Relaxed surfaces of ZnS (P63mc)

Miller indices refer to the conventional cell with roughly a = 3.8 Å, c = 25.0 Å. A slab's termination, or an adsorbate's site, needn't be the most stable one. Unless it was free, the lattice is the bulk crystal's, which may come from another functional.

A (11-20) slab (48 S and 48 Zn atoms), relaxed in r2SCAN+rVV10:
96
Lattice="6.5732 0 0 0 24.8186 0 0 0 23.4276" pbc="T T F"
S 6.499 2.33 6.827
S 2.097 5.421 6.815
S 2.263 11.669 6.817
S 0.074 14.74 6.827
S 4.476 17.83 6.815
S 4.31 24.078 6.817
S 4.433 8.505 6.858
S 2.14 20.915 6.858
Zn 6.278 0.172 7.409
Zn 1.885 3.263 7.404
Zn 4.029 6.371 7.424
Zn 2.489 9.513 7.375
Zn 0.295 12.581 7.409
Zn 4.688 15.672 7.404
Zn 2.544 18.781 7.424
Zn 4.085 21.922 7.375
Zn 5.482 3.062 8.765
Zn 1.106 6.162 8.762
Zn 5.468 9.234 8.777
Zn 3.285 12.366 8.766
Zn 1.091 15.471 8.765
Zn 5.467 18.571 8.762
Zn 1.105 21.643 8.777
Zn 3.288 24.775 8.766
S 3.288 2.284 8.897
S 5.474 5.39 8.894
S 1.1 8.495 8.875
S 5.474 11.574 8.893
S 3.286 14.693 8.897
S 1.099 17.799 8.894
S 5.473 20.905 8.875
S 1.099 23.983 8.893
S 6.561 2.287 10.724
S 2.178 5.385 10.723
S 4.388 8.495 10.741
S 2.201 11.6 10.724
S 0.013 14.696 10.724
S 4.396 17.795 10.723
S 2.186 20.904 10.741
S 4.372 24.01 10.724
Zn 2.186 3.055 10.816
Zn 4.377 6.16 10.817
Zn 2.189 9.271 10.8
Zn 6.572 12.364 10.809
Zn 4.387 15.464 10.816
Zn 2.196 18.569 10.817
Zn 4.384 21.68 10.8
Zn 0.001 24.773 10.809
Zn 5.473 3.055 12.612
Zn 1.091 6.16 12.61
Zn 5.475 9.271 12.627
Zn 3.285 12.364 12.619
Zn 1.1 15.464 12.612
Zn 5.482 18.569 12.61
Zn 1.098 21.68 12.627
Zn 3.288 24.773 12.619
S 3.274 2.287 12.704
S 5.464 5.385 12.704
S 1.101 8.495 12.687
S 5.488 11.6 12.703
S 3.299 14.696 12.704
S 1.109 17.795 12.704
S 5.472 20.904 12.687
S 1.085 24.01 12.703
S 0.001 2.284 14.531
S 2.188 5.39 14.533
S 2.188 11.574 14.535
S 6.572 14.693 14.531
S 4.386 17.799 14.533
S 4.386 23.983 14.535
S 4.386 8.495 14.552
S 2.187 20.905 14.552
Zn 2.196 3.062 14.663
Zn 4.393 6.162 14.665
Zn 2.182 9.234 14.651
Zn 6.572 12.366 14.661
Zn 4.378 15.471 14.663
Zn 2.18 18.571 14.665
Zn 4.391 21.643 14.651
Zn 0.001 24.775 14.661
Zn 2.992 0.172 16.019
Zn 5.172 3.263 16.024
Zn 0.742 6.371 16.004
Zn 3.581 12.581 16.019
Zn 1.401 15.672 16.024
Zn 5.831 18.781 16.004
Zn 5.775 9.513 16.052
Zn 0.798 21.922 16.052
S 3.213 2.33 16.601
S 5.384 5.421 16.612
S 1.146 8.505 16.57
S 5.549 11.669 16.611
S 3.361 14.74 16.601
S 1.189 17.83 16.612
S 5.427 20.915 16.57
S 1.024 24.078 16.611

A (11-21) slab (48 S and 48 Zn atoms), relaxed in r2SCAN+rVV10 with the first 36 atoms held:
96
Lattice="6.5732 0 0 3.2866 24.8911 0 0 0 25.1147" pbc="T T F"
S 2.191 11.312 10.518
Zn 6.573 12.085 10.577
S 6.573 14.403 10.754
Zn 4.382 15.176 10.813
S 4.382 17.493 10.99
Zn 8.764 18.272 11.05
S 8.764 20.593 11.227
Zn 4.382 21.368 11.287
S 4.382 23.685 11.464
Zn 6.573 24.458 11.523
S 3.287 1.885 11.7
Zn 5.478 2.658 11.759
S 5.478 4.975 11.936
Zn 1.096 5.754 11.996
S 1.096 8.076 12.173
Zn 5.478 8.85 12.233
S 5.478 11.167 12.41
Zn 3.287 11.941 12.469
S 3.287 14.258 12.646
Zn 7.669 15.031 12.705
S 7.669 17.349 12.882
Zn 5.478 18.127 12.942
S 5.478 20.449 13.119
Zn 7.669 21.224 13.179
S 7.669 23.54 13.356
Zn 3.287 24.314 13.415
S 6.573 1.74 13.592
Zn 2.191 2.513 13.651
S 2.191 4.831 13.828
Zn 4.382 5.609 13.888
S 4.382 7.931 14.065
Zn 2.191 8.706 14.125
S 2.191 11.023 14.302
Zn 6.573 11.796 14.361
S 6.573 14.114 14.538
Zn 4.382 14.886 14.597
S 6.651 14.614 6.81
S 4.442 17.847 7.077
S 8.688 20.882 7.342
Zn 4.823 15.629 7.371
S 4.306 24.027 7.548
Zn 2.491 18.684 7.737
S 3.212 2.204 7.791
Zn 4.071 21.816 7.916
S 5.385 5.29 8.024
Zn 6.277 24.886 8.18
S 1.148 8.356 8.305
Zn 5.176 3.085 8.413
S 5.608 11.499 8.535
Zn 7.324 6.187 8.677
Zn 7.582 15.225 8.704
S 3.286 14.588 8.848
Zn 5.771 9.318 8.891
Zn 3.644 12.384 9.081
S 7.649 17.594 9.144
Zn 5.457 18.376 9.054
S 5.471 20.721 9.346
Zn 7.673 21.448 9.311
Zn 3.301 24.564 9.55
S 7.679 23.792 9.59
S 6.585 2.002 9.827
Zn 2.21 2.772 9.785
Zn 4.401 5.873 10.023
S 2.199 5.093 10.066
S 4.369 8.19 10.308
Zn 2.181 8.99 10.252
S 4.367 17.209 14.777
Zn 8.724 17.981 14.879
S 8.771 20.313 15.022
Zn 4.41 21.035 15.123
S 4.404 23.384 15.24
Zn 6.605 24.144 15.365
S 3.313 1.598 15.475
Zn 5.519 2.339 15.603
S 5.513 4.691 15.71
Zn 1.157 5.428 15.847
S 1.131 7.801 16.007
Zn 5.449 8.419 16.043
S 5.34 10.82 16.119
Zn 7.982 15.046 16.071
Zn 3.162 11.862 16.269
Zn 5.808 18.101 16.295
S 3.378 14.074 16.552
Zn 7.378 21.21 16.584
S 7.757 17.134 16.817
Zn 9.58 24.263 16.79
Zn 1.906 2.442 17.033
S 5.421 20.189 17.016
Zn 4.075 5.504 17.263
S 7.603 23.328 17.289
S 6.508 1.497 17.516
Zn 2.601 8.631 17.545
Zn 6.989 10.914 17.47
S 2.115 4.572 17.768
S 4.525 7.605 17.991
S 2.369 10.782 18.287

A (21-30) slab (72 S and 72 Zn atoms), relaxed in r2SCAN+rVV10:
144
Lattice="10.0407 0 0 0 24.8186 0 0 0 25.534" pbc="T T F"
S 2.124 20.937 6.817
S 4.437 17.823 7.234
S 4.283 24.105 7.177
Zn 2.467 18.862 7.459
S 6.445 2.348 7.629
S 6.584 14.723 7.675
Zn 3.916 21.985 7.69
Zn 4.584 15.702 7.864
S 8.538 20.964 7.999
Zn 6.071 0.208 8.148
S 8.592 5.407 8.089
S 8.761 11.643 8.109
Zn 6.749 12.586 8.301
Zn 0.633 21.811 8.396
S 0.655 24.08 8.416
Zn 8.248 3.228 8.589
S 0.837 8.473 8.582
S 0.721 17.797 8.561
Zn 8.884 9.481 8.711
Zn 8.742 18.901 8.678
Zn 2.761 0.099 8.763
S 2.809 2.383 8.852
S 2.879 14.659 9.002
Zn 0.327 6.312 9.066
Zn 4.922 3.167 9.198
Zn 0.849 15.652 9.168
S 4.976 5.479 9.3
Zn 5.048 18.62 9.328
S 5.054 11.551 9.447
S 5.021 20.924 9.415
Zn 3.013 12.491 9.617
Zn 7.213 21.705 9.709
Zn 7.118 6.012 9.761
Zn 7.193 15.473 9.786
S 7.252 8.44 9.917
S 7.173 17.789 9.877
S 7.183 24.013 9.875
Zn 5.218 9.347 10.015
Zn 9.393 24.759 10.109
Zn 9.339 12.32 10.246
S 9.35 2.272 10.338
S 9.303 14.656 10.363
Zn 1.514 3.023 10.558
S 1.414 20.925 10.562
Zn 1.449 9.164 10.676
Zn 1.451 18.637 10.745
S 1.47 5.369 10.791
S 1.418 11.53 10.814
Zn 3.695 6.07 11.041
S 3.605 17.788 11.019
S 3.57 24.031 10.963
Zn 3.551 21.724 11.056
S 3.59 8.447 11.228
Zn 3.615 15.49 11.225
S 5.73 2.306 11.413
S 5.769 14.685 11.483
Zn 5.693 24.803 11.48
Zn 5.786 12.373 11.67
Zn 7.857 3.04 11.937
S 7.903 5.375 11.927
S 7.875 20.901 11.857
S 7.931 11.577 11.956
Zn 7.871 18.573 11.992
Zn 7.934 9.235 12.057
Zn 0.004 21.676 12.212
S 10.037 17.78 12.326
S 10.032 24 12.295
Zn 0.004 6.135 12.419
S 0.046 8.477 12.415
Zn 10.018 15.457 12.494
Zn 2.168 24.765 12.596
S 2.152 2.273 12.745
S 2.151 14.682 12.788
Zn 2.136 12.356 12.938
Zn 4.326 3.048 13.04
Zn 4.3 18.544 13.115
S 4.257 20.886 13.119
S 4.307 5.371 13.208
S 4.312 11.591 13.239
Zn 4.299 9.266 13.322
Zn 6.473 6.164 13.542
Zn 6.41 21.645 13.477
Zn 6.487 15.449 13.597
S 6.441 17.785 13.607
S 6.412 23.986 13.578
S 6.469 8.491 13.677
Zn 8.558 24.782 13.864
S 8.575 2.275 14.051
Zn 8.651 12.394 14.054
S 8.614 14.715 14.121
Zn 0.688 3.081 14.309
S 0.713 20.856 14.306
S 0.699 5.379 14.515
Zn 0.753 9.314 14.478
Zn 0.608 18.479 14.493
S 0.733 11.622 14.571
S 2.834 17.778 14.743
S 2.885 23.94 14.72
Zn 2.852 6.228 14.789
Zn 2.854 21.573 14.858
S 2.889 8.515 14.972
Zn 2.789 15.432 14.976
S 5.04 2.247 15.171
S 4.994 14.681 15.196
Zn 5.005 24.73 15.288
Zn 4.951 12.35 15.425
Zn 9.125 21.757 15.519
S 7.092 20.849 15.617
Zn 7.151 3.064 15.748
S 7.171 5.379 15.657
S 7.161 11.603 15.659
Zn 7.131 9.296 15.825
Zn 7.226 18.421 15.773
Zn 1.29 0.081 15.917
S 9.323 8.514 16.119
S 9.29 23.96 16.087
Zn 9.296 6.21 16.206
S 9.368 17.889 16.234
Zn 9.422 15.576 16.336
Zn 3.454 3.243 16.366
S 1.424 2.249 16.532
Zn 3.976 18.722 16.468
S 1.494 14.792 16.682
Zn 1.543 12.508 16.771
Zn 5.46 21.891 16.823
Zn 5.602 6.492 16.856
Zn 6.096 15.638 16.945
S 3.582 5.388 16.973
S 3.466 20.882 16.952
Zn 3.671 9.402 17.138
S 3.648 11.67 17.118
Zn 7.595 0.176 17.233
Zn 8.273 12.617 17.386
S 5.752 17.816 17.445
S 5.583 24.053 17.425
S 5.805 8.555 17.535
Zn 9.76 3.293 17.67
Zn 0.388 9.576 17.844
S 7.759 2.314 17.859
S 7.898 14.758 17.905
Zn 1.836 6.453 18.075
S 9.907 5.414 18.3
S 0.02 11.695 18.357
S 2.179 8.527 18.717

A (1 0 -1 11) slab (48 S and 48 Zn atoms), relaxed in r2SCAN+rVV10 with the first 36 atoms held:
96
Lattice="3.795 0 0 1.8975 43.8516 0 0 0 24.6117" pbc="T T F"
Zn 1.898 11.338 10.145
S 3.795 15.363 10.201
Zn 3.795 5.068 10.69
S 1.898 9.092 10.746
Zn 3.795 21.172 10.92
S 1.898 25.199 10.98
Zn 3.795 26.542 11
S 1.898 30.567 11.056
Zn 3.795 31.909 11.075
S 1.898 35.934 11.131
Zn 3.795 37.276 11.15
S 1.898 41.301 11.207
Zn 3.795 42.646 11.23
S 3.795 2.822 11.29
Zn 1.898 14.898 11.46
S 3.795 18.923 11.517
Zn 3.795 8.628 12.005
S 1.898 12.653 12.061
Zn 1.898 2.358 12.55
S 3.795 6.383 12.606
Zn 1.898 18.462 12.78
S 3.795 22.49 12.84
Zn 1.898 23.832 12.86
S 3.795 27.857 12.916
Zn 1.898 29.199 12.935
S 3.795 33.224 12.991
Zn 1.898 34.566 13.011
S 1.898 0.112 13.15
S 3.795 38.591 13.067
Zn 1.898 39.936 13.09
Zn 3.795 12.189 13.321
S 1.898 16.214 13.377
Zn 1.898 5.919 13.865
S 3.795 9.944 13.922
Zn 1.898 43.5 14.41
S 1.898 3.673 14.466
S 1.898 14.582 6.821
S 1.898 30.574 7.089
S 1.898 35.908 7.196
S 3.795 2.778 7.347
S 1.898 41.29 7.279
S 3.795 8.02 7.413
S 3.795 24.24 7.587
Zn 3.795 26.431 7.569
Zn 3.795 31.653 7.664
Zn 3.795 36.973 7.761
Zn 3.795 42.338 7.847
Zn 1.898 3.823 7.925
Zn 3.795 10.094 7.89
Zn 3.795 14.505 7.9
S 1.898 17.852 8.122
Zn 1.898 19.889 8.636
Zn 1.898 7.754 8.784
S 3.795 11.949 8.916
Zn 1.898 24.061 8.916
Zn 1.898 29.391 9.052
S 3.795 27.992 9.157
S 3.795 33.303 9.205
Zn 1.898 34.676 9.155
Zn 1.898 40.017 9.218
Zn 3.795 1.527 9.294
S 3.795 38.669 9.27
S 1.898 0.188 9.362
S 1.898 5.514 9.45
Zn 3.795 17.513 9.517
S 1.898 21.781 9.673
Zn 3.795 15.77 14.705
S 1.898 19.816 14.681
S 1.898 25.18 14.749
Zn 3.795 21.143 14.815
S 1.898 30.544 14.825
Zn 3.795 26.533 14.881
S 1.898 35.91 14.878
Zn 3.795 31.916 14.958
S 1.898 41.282 15.036
Zn 3.795 37.291 15.141
Zn 1.898 9.625 15.327
S 3.795 13.497 15.267
Zn 3.795 3.099 15.551
S 1.898 7.053 15.923
Zn 3.795 40.271 15.926
Zn 1.898 18.037 16.124
Zn 1.898 12.522 16.189
Zn 1.898 23.447 16.225
Zn 1.898 28.822 16.301
Zn 1.898 34.206 16.362
S 3.795 0.975 16.479
Zn 3.795 6.047 16.729
S 3.795 16.994 16.685
S 3.795 22.381 16.764
S 3.795 27.738 16.841
S 3.795 33.11 16.914
S 3.795 38.439 17.046
Zn 1.898 2.338 17.301
S 1.898 10.649 17.277
S 3.795 3.997 17.749

A (1 0 -1 10) slab (48 S and 48 Zn atoms), relaxed in r2SCAN+rVV10 with the first 34 atoms held:
96
Lattice="3.795 0 0 0 41.1841 0 0 0 25.4486" pbc="T T F"
Zn 0 18.574 10.556
S 1.898 6.501 10.931
S 1.898 1.131 11.091
Zn 0 2.475 11.053
Zn 0 38.291 11.216
S 0 16.358 11.258
S 1.898 36.95 11.258
Zn 1.898 12.334 11.384
S 1.898 31.585 11.425
Zn 0 32.926 11.384
S 1.898 26.219 11.591
Zn 0 27.562 11.551
Zn 0 22.193 11.714
S 1.898 10.119 12.085
Zn 0 6.095 12.211
S 0 19.974 12.411
Zn 1.898 15.951 12.537
S 0 3.879 12.912
Zn 1.898 41.037 13.034
S 0 39.692 13.071
S 1.898 13.735 13.239
S 0 34.327 13.239
Zn 1.898 35.669 13.197
Zn 0 9.712 13.364
S 0 28.962 13.406
Zn 1.898 30.304 13.364
Zn 1.898 24.939 13.532
S 0 23.596 13.572
Zn 1.898 19.57 13.694
S 0 7.496 14.066
Zn 1.898 3.473 14.192
S 1.898 17.352 14.392
Zn 0 13.328 14.517
S 1.898 1.256 14.892
S 1.898 11.759 6.855
S 1.898 6.28 7.003
S 0 21.803 7.147
S 1.898 0.943 7.167
S 1.898 36.766 7.332
Zn 0 7.401 7.545
S 1.898 31.452 7.453
Zn 0 2.047 7.687
Zn 0 37.859 7.85
Zn 0 11.449 7.929
S 1.898 15.102 7.982
Zn 0 32.542 7.978
Zn 1.898 21.5 8.189
S 0 24.944 8.242
Zn 1.898 17.172 8.419
Zn 0 27.023 8.631
Zn 1.898 5.162 8.985
S 0 9.144 8.965
S 0 3.776 9.147
Zn 1.898 40.966 9.143
Zn 0 14.767 9.328
S 1.898 19.122 9.304
Zn 1.898 35.605 9.32
S 0 39.604 9.301
Zn 1.898 30.33 9.449
S 0 34.25 9.465
Zn 1.898 24.636 9.638
S 0 28.962 9.632
Zn 1.898 8.759 10.173
S 0 12.643 10.154
S 1.898 22.525 10.469
S 1.898 37.144 15.06
Zn 0 38.515 15.13
S 0 11.115 15.162
S 1.898 31.74 15.2
Zn 0 33.083 15.254
Zn 1.898 7.154 15.412
S 1.898 26.375 15.381
Zn 0 27.708 15.428
S 1.898 20.994 15.557
Zn 0 22.357 15.576
Zn 0 16.984 15.73
Zn 0 0.762 16.036
S 1.898 4.788 16.191
Zn 1.898 10.598 16.279
S 0 14.595 16.531
Zn 1.898 35.443 16.566
Zn 1.898 30.065 16.744
Zn 1.898 24.69 16.913
Zn 0 3.785 17.049
Zn 1.898 19.29 17.054
S 0 39.874 17.087
S 0 34.398 17.159
S 0 29.031 17.334
S 1.898 8.526 17.365
Zn 1.898 13.612 17.363
S 0 23.652 17.505
S 0 18.233 17.667
Zn 1.898 0.097 17.884
Zn 0 9.961 18.097
S 0 1.806 18.163
S 1.898 11.611 18.448

A (1 0 -1 12) slab (48 S and 48 Zn atoms), relaxed in r2SCAN+rVV10 with the first 34 atoms held:
96
Lattice="3.795 0 0 0 46.5983 0 0 0 24.0797" pbc="T T F"
S 0 24.136 10.108
Zn 0 42.486 10.471
S 1.898 46.508 10.691
Zn 0 1.25 10.765
Zn 1.898 36.196 10.76
S 1.898 5.27 10.982
S 0 40.216 10.977
Zn 0 6.61 11.054
Zn 0 29.909 11.054
S 1.898 10.63 11.271
Zn 0 11.97 11.344
Zn 1.898 23.622 11.349
S 1.898 33.929 11.271
S 1.898 15.989 11.561
Zn 0 17.332 11.638
S 0 27.642 11.565
S 1.898 21.354 11.858
Zn 1.898 39.704 12.221
S 0 43.726 12.442
Zn 0 33.414 12.511
Zn 1.898 45.067 12.516
S 0 2.488 12.732
S 1.898 37.434 12.728
Zn 1.898 3.828 12.805
Zn 1.898 27.127 12.805
S 0 7.848 13.022
S 0 31.147 13.022
Zn 1.898 9.188 13.094
Zn 0 20.841 13.099
S 0 13.208 13.311
S 1.898 24.86 13.316
Zn 1.898 14.551 13.388
S 0 18.573 13.609
Zn 0 36.923 13.972
S 1.898 5.458 6.995
Zn 1.898 41.715 7.164
S 1.898 10.747 7.33
S 0 45.551 7.285
Zn 0 6.531 7.621
S 1.898 16.103 7.629
S 1.898 39.447 7.565
Zn 0 1.007 7.78
S 0 33.067 7.831
Zn 0 11.807 7.944
S 1.898 21.463 7.921
Zn 0 17.142 8.238
S 1.898 26.663 8.152
Zn 0 35.119 8.377
Zn 0 22.474 8.536
Zn 1.898 28.692 8.679
Zn 1.898 45.181 8.678
Zn 0 39.333 8.811
Zn 1.898 4.239 8.918
S 0 2.801 8.966
S 0 8.078 9.248
Zn 1.898 32.804 9.208
S 1.898 42.964 9.226
Zn 1.898 9.476 9.25
S 0 13.423 9.521
Zn 1.898 14.799 9.546
S 0 36.894 9.549
Zn 0 26.343 9.574
S 0 18.785 9.8
Zn 1.898 20.13 9.845
S 1.898 30.521 9.79
S 1.898 40.975 14.173
Zn 0 42.314 14.352
Zn 1.898 30.72 14.453
S 0 34.657 14.455
S 1.898 46.34 14.46
Zn 0 1.085 14.654
S 1.898 5.097 14.737
Zn 0 24.448 14.714
S 1.898 28.393 14.742
Zn 0 6.473 14.936
S 1.898 10.451 15.016
Zn 1.898 18.161 14.978
S 0 22.114 15.056
Zn 0 11.846 15.296
S 1.898 15.814 15.355
Zn 1.898 33.649 15.368
Zn 1.898 39.148 15.544
Zn 0 27.409 15.649
Zn 1.898 21.137 15.934
Zn 1.898 44.546 15.864
S 0 38.054 16.007
Zn 1.898 3.328 16.154
Zn 0 14.83 16.22
Zn 1.898 8.699 16.434
S 1.898 31.774 16.401
S 0 43.454 16.358
S 0 2.221 16.649
S 0 25.513 16.678
S 0 7.569 16.938
S 1.898 19.223 16.954
S 0 12.912 17.253

A (21-30) slab (72 S and 72 Zn atoms), relaxed in r2SCAN+rVV10:
144
Lattice="10.0407 0 0 0 24.8186 0 0 0 25.1199" pbc="T T F"
S 10.005 2.433 6.719
S 2.117 5.501 7.184
S 2.191 11.734 7.191
S 2.12 20.892 7.258
S 4.241 24.047 7.644
Zn 0.29 0.613 7.747
Zn 1.799 3.377 7.706
S 4.432 8.503 7.702
Zn 2.475 9.652 7.728
S 4.443 17.813 7.696
Zn 2.457 18.787 7.907
S 6.401 2.314 7.988
S 6.554 14.722 8.133
Zn 3.905 6.392 8.18
Zn 3.923 21.894 8.165
Zn 4.531 15.657 8.316
S 8.548 5.463 8.417
Zn 8.479 3.188 8.459
S 8.67 11.686 8.462
S 8.505 20.916 8.453
Zn 6.074 0.185 8.55
Zn 6.61 12.538 8.717
Zn 0.628 6.157 8.862
Zn 0.628 21.505 8.894
S 0.779 8.513 8.98
S 0.707 17.785 9.04
Zn 8.796 9.543 9.057
Zn 8.704 18.831 9.14
Zn 2.795 12.258 9.234
S 0.739 23.895 9.175
S 2.859 2.278 9.414
Zn 2.953 24.754 9.418
S 2.901 14.641 9.53
Zn 0.887 15.601 9.588
Zn 5.084 3.062 9.7
Zn 5.061 9.241 9.767
Zn 5.022 18.557 9.808
S 5.048 5.374 9.878
S 4.972 11.572 9.927
S 5.023 20.887 9.887
Zn 7.267 6.134 10.142
Zn 7.171 15.423 10.229
Zn 7.219 21.648 10.219
S 7.208 8.482 10.298
S 7.178 23.982 10.27
S 7.153 17.761 10.369
S 9.319 2.293 10.559
Zn 9.361 12.299 10.57
S 9.306 14.653 10.799
Zn 9.286 24.81 10.796
S 1.438 5.392 11.005
Zn 1.412 3.074 11.089
Zn 1.469 9.238 11.097
S 1.456 11.572 11.085
S 1.411 20.899 11.062
Zn 1.451 18.585 11.225
Zn 3.583 6.138 11.523
S 3.63 8.469 11.499
S 3.601 17.766 11.517
S 3.606 23.984 11.504
Zn 3.609 15.427 11.642
Zn 3.576 21.651 11.564
S 5.731 2.265 11.844
Zn 5.727 12.34 11.975
S 5.775 14.679 11.973
Zn 5.759 24.752 11.982
Zn 7.894 3.042 12.22
S 7.896 5.369 12.298
S 7.912 11.586 12.306
S 7.864 20.892 12.341
Zn 7.902 9.253 12.381
Zn 7.866 18.563 12.469
Zn 0.023 6.153 12.651
Zn 10.028 21.662 12.739
S 0.025 8.483 12.779
S 10.034 17.778 12.822
S 10.018 23.995 12.814
Zn 10.036 15.451 12.9
S 2.114 2.27 13.147
Zn 2.13 12.342 13.138
Zn 2.162 24.749 13.145
S 2.158 14.674 13.276
Zn 4.28 3.018 13.478
S 4.288 5.357 13.603
Zn 4.313 9.242 13.555
S 4.283 11.575 13.616
Zn 4.306 18.547 13.597
S 4.259 20.878 13.621
Zn 6.438 6.175 13.895
Zn 6.477 15.483 14.031
Zn 6.42 21.647 14.023
S 6.433 23.981 14.035
S 6.478 8.489 14.058
S 6.451 17.801 14.114
S 8.623 2.243 14.321
Zn 8.644 12.401 14.324
S 8.611 14.702 14.561
Zn 8.569 24.708 14.55
S 0.736 5.352 14.751
S 0.681 20.891 14.822
Zn 0.718 3.014 14.891
Zn 0.67 9.238 14.901
S 0.711 11.573 14.85
Zn 0.622 18.544 14.977
S 2.867 8.478 15.233
S 2.842 17.783 15.242
S 2.917 23.982 15.193
Zn 2.867 6.148 15.312
Zn 2.805 15.471 15.42
Zn 2.828 21.65 15.353
Zn 7.002 3.192 15.532
S 4.988 2.232 15.59
Zn 4.936 12.344 15.702
S 5.03 14.687 15.706
S 7.15 11.485 15.945
Zn 5.094 24.667 15.886
Zn 9.226 6.422 15.98
S 7.182 5.376 16.08
S 7.11 20.923 16.14
Zn 9.134 21.952 16.063
Zn 7.261 9.096 16.226
Zn 7.261 18.567 16.258
Zn 1.279 0.128 16.403
Zn 1.815 12.595 16.57
S 9.425 8.507 16.667
Zn 9.45 15.597 16.661
S 9.381 17.872 16.703
S 9.26 24.095 16.658
Zn 3.359 3.247 16.804
Zn 3.985 18.802 16.94
S 1.335 2.312 16.987
Zn 3.966 9.485 16.954
S 1.488 14.723 17.132
Zn 5.432 6.378 17.213
S 3.446 5.403 17.424
Zn 7.599 13.022 17.373
Zn 6.091 15.786 17.414
S 3.457 20.913 17.418
Zn 5.414 22.061 17.391
S 3.648 11.638 17.476
S 5.769 8.482 17.862
S 5.772 17.91 17.935
S 5.698 24.144 17.929
S 7.925 14.842 18.401

A (11-20) slab (72 S and 72 Zn atoms), relaxed in r2SCAN+rVV10 with the first 48 atoms held:
144
Lattice="6.5732 0 0 0 24.8186 0 0 0 29.1201" pbc="T T F"
Zn 3.287 0.001 12.663
S 3.287 2.326 12.663
Zn 5.478 3.101 12.663
S 5.478 5.425 12.663
Zn 1.096 6.206 12.663
S 1.096 8.534 12.663
Zn 5.478 9.311 12.663
S 5.478 11.635 12.663
Zn 3.287 12.411 12.663
S 3.287 14.735 12.663
Zn 1.096 15.51 12.663
S 1.096 17.835 12.663
Zn 5.478 18.615 12.663
S 5.478 20.944 12.663
Zn 1.096 21.721 12.663
S 1.096 24.044 12.663
Zn 0 0.001 14.56
S 0 2.326 14.56
Zn 2.191 3.101 14.56
S 2.191 5.425 14.56
Zn 4.382 6.206 14.56
S 4.382 8.534 14.56
Zn 2.191 9.311 14.56
S 2.191 11.635 14.56
Zn 0 12.411 14.56
S 0 14.735 14.56
Zn 4.382 15.51 14.56
S 4.382 17.835 14.56
Zn 2.191 18.615 14.56
S 2.191 20.944 14.56
Zn 4.382 21.721 14.56
S 4.382 24.044 14.56
Zn 3.287 0.001 16.458
S 3.287 2.326 16.458
Zn 5.478 3.101 16.458
S 5.478 5.425 16.458
Zn 1.096 6.206 16.458
S 1.096 8.534 16.458
Zn 5.478 9.311 16.458
S 5.478 11.635 16.458
Zn 3.287 12.411 16.458
S 3.287 14.735 16.458
Zn 1.096 15.51 16.458
S 1.096 17.835 16.458
Zn 5.478 18.615 16.458
S 5.478 20.944 16.458
Zn 1.096 21.721 16.458
S 1.096 24.044 16.458
S 6.495 2.379 6.832
S 2.093 5.471 6.822
S 2.268 11.717 6.822
S 0.078 14.788 6.832
S 4.48 17.88 6.822
S 4.305 24.126 6.822
S 4.437 8.553 6.86
S 2.136 20.962 6.86
Zn 6.277 0.217 7.4
Zn 1.885 3.308 7.395
Zn 4.031 6.417 7.415
Zn 2.49 9.558 7.37
Zn 0.296 12.627 7.4
Zn 4.688 15.718 7.395
Zn 2.543 18.827 7.415
Zn 4.083 21.967 7.37
Zn 3.289 0.001 8.779
Zn 5.484 3.106 8.778
Zn 1.11 6.207 8.777
Zn 5.468 9.278 8.786
Zn 3.284 12.41 8.779
Zn 1.089 15.515 8.778
Zn 5.464 18.616 8.777
Zn 1.105 21.687 8.786
S 3.288 2.329 8.886
S 5.476 5.435 8.882
S 1.101 8.542 8.869
S 5.475 11.619 8.881
S 3.285 14.739 8.886
S 1.097 17.844 8.882
S 5.472 20.951 8.869
S 1.099 24.029 8.881
S 6.555 2.337 10.744
S 2.172 5.437 10.745
S 2.207 11.65 10.743
S 0.018 14.746 10.744
S 4.401 17.846 10.745
S 4.366 24.06 10.743
Zn 6.566 0.006 10.783
Zn 2.178 3.108 10.789
Zn 4.37 6.211 10.79
S 4.393 8.544 10.753
Zn 2.196 9.322 10.783
Zn 0.007 12.415 10.783
Zn 4.395 15.517 10.789
Zn 2.203 18.62 10.79
S 2.181 20.953 10.753
Zn 4.377 21.731 10.783
Zn 6.566 0.006 18.337
Zn 2.178 3.108 18.331
Zn 4.37 6.211 18.33
Zn 2.196 9.322 18.337
Zn 0.007 12.415 18.337
Zn 4.395 15.517 18.331
Zn 2.203 18.62 18.33
Zn 4.377 21.731 18.337
S 6.555 2.337 18.376
S 2.172 5.437 18.375
S 4.393 8.544 18.367
S 2.207 11.65 18.377
S 0.018 14.746 18.376
S 4.401 17.846 18.375
S 2.181 20.953 18.367
S 4.366 24.06 18.377
S 3.288 2.329 20.234
S 5.476 5.435 20.238
S 5.475 11.619 20.239
S 3.285 14.739 20.234
S 1.097 17.844 20.238
S 1.099 24.029 20.239
Zn 3.289 0.001 20.341
Zn 5.484 3.106 20.342
Zn 1.11 6.207 20.343
S 1.101 8.542 20.251
Zn 5.468 9.278 20.334
Zn 3.284 12.41 20.341
Zn 1.089 15.515 20.342
Zn 5.464 18.616 20.343
S 5.472 20.951 20.251
Zn 1.105 21.687 20.334
Zn 6.277 0.217 21.72
Zn 1.885 3.308 21.725
Zn 4.031 6.417 21.705
Zn 0.296 12.627 21.72
Zn 4.688 15.718 21.725
Zn 2.543 18.827 21.705
Zn 2.49 9.558 21.75
Zn 4.083 21.967 21.75
S 6.495 2.379 22.288
S 2.093 5.471 22.298
S 4.437 8.553 22.26
S 2.268 11.717 22.299
S 0.078 14.788 22.288
S 4.48 17.88 22.298
S 2.136 20.962 22.26
S 4.305 24.126 22.299
